Relaxed point defects in CuPd2Sn2InHf3 (P3m1)

Each is one defect in a periodic cell, named by the atoms that it adds and removes. Nearby atoms may have rearranged, and its site needn't be the most stable one. Unless it was free, the lattice is the bulk crystal's, which may come from another functional.

One Cu vacancy (Cu6Hf21In7Pd14Sn14), relaxed in r2SCAN:
62
Lattice="4.4373 0 -10.8645 2.2186 11.5283 0 0 -7.6856 21.729" pbc="T T T"
Sn 4.436 -0.001 -8.248
Pd 4.437 2.56 -7.265
Hf 4.437 5.12 -6.34
Sn 4.436 2.558 -4.514
Sn 4.428 10.252 -4.504
Pd 4.434 -2.559 -3.594
Pd 2.212 1.276 -3.592
Pd 4.437 5.123 -3.6
Hf 4.442 0.006 -2.656
Hf 2.22 3.841 -2.658
Hf 4.435 7.685 -2.658
In 4.417 -2.547 -0.827
In 2.214 1.278 -0.83
In 4.438 5.123 -0.842
In 2.219 8.973 -0.829
Cu 4.438 0.004 0.016
Cu 2.215 3.839 0.015
Cu 4.436 7.691 0.015
Hf 2.099 -1.21 0.827
Hf 4.439 2.564 0.864
Hf 2.22 6.403 0.863
Sn 4.426 -0.006 2.641
Sn 2.208 3.833 2.642
Sn 4.435 7.698 2.642
Pd 2.218 -1.281 3.597
Pd 4.44 2.562 3.604
Pd 2.218 6.402 3.6
Hf 4.434 -2.562 4.528
Hf 2.218 1.28 4.529
Hf 4.439 5.123 4.534
Hf 2.218 8.971 4.529
Sn 2.219 -1.282 6.349
Sn 4.438 -5.135 6.361
Sn 4.447 2.566 6.361
Sn 2.222 6.404 6.351
Pd 4.437 -2.566 7.27
Pd 2.223 1.282 7.27
Pd 4.445 5.12 7.272
Hf 2.211 -3.841 8.21
Hf 4.44 -0.007 8.209
Hf 2.22 3.845 8.206
In 4.434 -2.587 10.037
In 2.241 1.291 10.037
In 4.442 5.12 10.035
Cu 2.215 -3.844 10.881
Cu 4.44 -0.002 10.88
Cu 2.224 3.841 10.88
Hf 4.436 -5.263 11.691
Hf 2.219 -1.281 11.725
Hf 4.558 2.63 11.693
Hf 2.216 6.404 11.728
Sn 2.229 -3.853 13.506
Sn 4.438 0.014 13.506
Sn 2.232 3.837 13.507
Pd 2.218 -1.281 14.462
Pd 4.438 2.562 14.468
Pd 2.217 6.405 14.469
Hf 2.219 -6.407 15.399
Hf 2.221 1.284 15.397
Sn 2.217 -1.279 17.214
Pd 2.218 1.289 18.136
Hf 2.219 3.844 19.188
